Relaxed point defects in TiB2 (P6/mmm)

Each is one defect in a periodic cell, named by the atoms that it adds and removes. Nearby atoms may have rearranged, and its site needn't be the most stable one. Unless it was free, the lattice is the bulk crystal's, which may come from another functional.

W in place of one Ti atom (B54Ti26W), relaxed in r2SCAN:
81
Lattice="9.075 0 -3.2218 -4.5375 7.8592 -3.2218 4.5375 7.8592 3.2218" pbc="T T T"
B 4.541 6.109 -4.82
B 3.023 6.985 -4.82
B 6.058 6.985 -4.82
B 3.023 8.737 -4.82
B 6.058 8.737 -4.821
B 4.541 9.613 -4.82
Ti 4.54 2.622 -3.221
Ti 7.566 2.621 -3.222
Ti 0.004 5.241 -3.221
Ti 3.029 5.242 -3.222
Ti 6.051 5.244 -3.223
W -4.534 7.861 -3.221
Ti -1.509 7.861 -3.222
Ti 1.519 7.861 -3.223
Ti 4.541 7.861 -3.226
Ti 7.565 7.861 -3.222
Ti 0.004 10.481 -3.221
Ti 3.029 10.48 -3.222
Ti 6.051 10.478 -3.223
Ti 4.54 13.1 -3.221
Ti 7.566 13.101 -3.222
B 4.541 0.875 -1.61
B 3.031 1.75 -1.607
B 6.051 1.75 -1.613
B 0.004 3.498 -1.607
B 3.029 3.497 -1.609
B 6.053 3.497 -1.611
B 9.078 3.498 -1.613
B -1.509 4.368 -1.61
B 1.517 4.369 -1.608
B 4.541 4.369 -1.61
B 7.564 4.369 -1.611
B 10.591 4.368 -1.61
B -1.506 6.113 -1.613
B 1.517 6.115 -1.61
B 4.541 6.116 -1.61
B 7.564 6.115 -1.61
B 10.587 6.113 -1.606
B 0.005 6.988 -1.611
B 3.029 6.988 -1.61
B 6.052 6.988 -1.61
B 9.076 6.988 -1.608
B 0.005 8.734 -1.611
B 3.029 8.733 -1.61
B 6.052 8.733 -1.61
B 9.076 8.733 -1.608
B -1.506 9.609 -1.613
B 1.517 9.607 -1.61
B 4.541 9.606 -1.61
B 7.564 9.607 -1.61
B 10.587 9.609 -1.607
B -1.509 11.354 -1.61
B 1.517 11.352 -1.608
B 4.541 11.353 -1.61
B 7.564 11.352 -1.611
B 10.591 11.354 -1.61
B 0.004 12.224 -1.606
B 3.029 12.225 -1.608
B 6.053 12.225 -1.611
B 9.078 12.224 -1.613
B 3.031 13.972 -1.607
B 6.051 13.972 -1.613
B 4.541 14.847 -1.61
Ti 1.516 2.621 0.002
Ti 0.003 5.242 0.001
Ti 3.03 5.244 0.003
Ti 6.053 5.242 0.003
Ti 1.517 7.861 0.003
Ti 4.541 7.861 0.006
Ti 7.562 7.861 0.004
Ti 10.591 7.861 0.002
Ti 0.003 10.479 0.001
Ti 3.03 10.478 0.004
Ti 6.053 10.48 0.003
Ti 1.516 13.1 0.002
B 4.541 6.109 1.601
B 3.023 6.985 1.601
B 6.058 6.985 1.601
B 3.023 8.737 1.601
B 6.058 8.737 1.601
B 4.541 9.613 1.601

One Ti vacancy (B54Ti26), relaxed in r2SCAN:
80
Lattice="9.075 0 -3.2218 -4.5375 7.8592 -3.2218 4.5375 7.8592 3.2218" pbc="T T T"
B 4.538 6.127 -4.847
B 3.037 6.994 -4.847
B 6.037 6.993 -4.847
B 3.037 8.725 -4.847
B 6.037 8.726 -4.847
B 4.538 9.591 -4.847
Ti 4.546 2.615 -3.222
Ti 7.572 2.603 -3.223
Ti -0.008 5.244 -3.222
Ti 3.026 5.242 -3.221
Ti 6.047 5.245 -3.222
Ti -1.532 7.859 -3.223
Ti 1.518 7.859 -3.222
Ti 4.537 7.859 -3.217
Ti 7.56 7.859 -3.221
Ti 3.026 10.477 -3.221
Ti 6.047 10.474 -3.222
Ti 7.572 13.116 -3.223
B 4.537 0.873 -1.611
B 3.017 1.74 -1.616
B 6.058 1.74 -1.606
B -0.002 3.483 -1.616
B 3.022 3.487 -1.612
B 6.053 3.487 -1.61
B 9.077 3.483 -1.606
B -1.512 4.366 -1.611
B 1.509 4.36 -1.612
B 4.537 4.361 -1.611
B 7.566 4.36 -1.61
B 10.587 4.366 -1.611
B -1.522 6.116 -1.606
B 1.508 6.11 -1.611
B 4.537 6.111 -1.611
B 7.567 6.11 -1.611
B 10.597 6.116 -1.616
B -0.007 6.986 -1.61
B 3.024 6.985 -1.611
B 6.051 6.985 -1.611
B 9.082 6.986 -1.612
B -0.007 8.733 -1.61
B 3.024 8.733 -1.611
B 6.051 8.733 -1.611
B 9.082 8.733 -1.612
B -1.522 9.602 -1.606
B 1.508 9.608 -1.611
B 4.537 9.607 -1.611
B 7.567 9.608 -1.611
B 10.597 9.602 -1.616
B -1.512 11.352 -1.611
B 1.509 11.358 -1.612
B 4.537 11.358 -1.611
B 7.566 11.358 -1.61
B 10.587 11.352 -1.611
B -0.002 12.236 -1.616
B 3.022 12.231 -1.612
B 6.053 12.231 -1.61
B 9.077 12.236 -1.606
B 3.017 13.979 -1.616
B 6.058 13.979 -1.606
B 4.537 14.845 -1.611
Ti 1.503 2.603 0.002
Ti 4.529 2.615 0
Ti 0 5.23 0
Ti 3.028 5.245 0
Ti 6.049 5.242 -0.001
Ti 9.083 5.244 0
Ti 1.515 7.859 -0.001
Ti 4.537 7.859 -0.005
Ti 7.557 7.859 0
Ti 10.607 7.859 0.002
Ti 0 10.488 0
Ti 3.028 10.474 0
Ti 6.049 10.477 -0.001
Ti 1.503 13.116 0.002
B 4.537 6.127 1.625
B 3.038 6.993 1.625
B 6.038 6.994 1.625
B 3.038 8.726 1.625
B 6.038 8.725 1.625
B 4.537 9.591 1.625

One B vacancy (B53Ti27), relaxed in r2SCAN:
80
Lattice="9.075 0 -3.2218 -4.5375 7.8592 -3.2218 4.5375 7.8592 3.2218" pbc="T T T"
Ti 4.538 7.859 -6.42
B 4.537 6.111 -4.833
B 3.021 6.988 -4.834
B 6.054 6.988 -4.832
B 2.989 8.712 -4.833
B 6.086 8.712 -4.833
Ti 4.537 2.619 -3.218
Ti 7.562 2.62 -3.198
Ti 3.024 5.239 -3.225
Ti 6.049 5.239 -3.222
Ti 9.076 5.239 -3.209
Ti -1.513 7.858 -3.209
Ti 1.513 7.858 -3.234
Ti 4.537 7.859 -3.246
Ti 7.563 7.86 -3.234
Ti 3.025 10.479 -3.246
Ti 6.05 10.479 -3.246
Ti 7.564 13.098 -3.222
B 4.537 9.606 -1.65
B 4.526 0.874 -1.61
B 3.017 1.745 -1.603
B 6.05 1.742 -1.61
B 0.001 3.491 -1.604
B 3.021 3.491 -1.604
B 6.048 3.494 -1.611
B 9.075 3.534 -1.611
B -1.507 4.36 -1.603
B 1.511 4.364 -1.605
B 4.536 4.367 -1.611
B 7.567 4.368 -1.612
B 10.583 4.368 -1.61
B -1.507 6.102 -1.61
B 1.515 6.111 -1.611
B 4.537 6.117 -1.618
B 7.556 6.122 -1.612
B 10.594 6.122 -1.61
B 0.003 6.984 -1.611
B 3.026 6.989 -1.617
B 6.047 6.994 -1.619
B 9.075 6.99 -1.611
B 0.012 8.733 -1.612
B 3.027 8.732 -1.618
B 6.049 8.735 -1.618
B 9.075 8.736 -1.611
B -1.513 9.601 -1.612
B 1.521 9.604 -1.619
B 7.56 9.605 -1.617
B 10.59 9.605 -1.605
B 7.559 11.349 -1.618
B 10.591 11.349 -1.604
B -1.511 11.353 -1.611
B 1.517 11.35 -1.618
B 4.536 11.35 -1.618
B 0.001 12.226 -1.611
B 3.027 12.223 -1.617
B 6.044 12.219 -1.619
B 9.075 12.224 -1.611
B 3.022 13.97 -1.611
B 6.045 13.961 -1.612
B 4.534 14.843 -1.611
Ti 1.513 2.62 0.024
Ti 4.537 2.621 0
Ti 3.025 5.24 0.004
Ti 6.05 5.24 -0.004
Ti 9.074 5.239 -0.012
Ti 1.516 7.861 0
Ti 4.537 7.868 0
Ti 7.559 7.861 0
Ti 10.587 7.86 0.012
Ti 0.001 10.479 -0.004
Ti 3.032 10.475 0
Ti 6.043 10.475 0
Ti 1.513 13.098 0.004
Ti 4.537 13.094 0
B 4.538 6.117 1.618
B 3.028 6.994 1.619
B 6.049 6.989 1.617
B 3.026 8.735 1.618
B 6.048 8.732 1.618
B 4.537 9.606 1.65
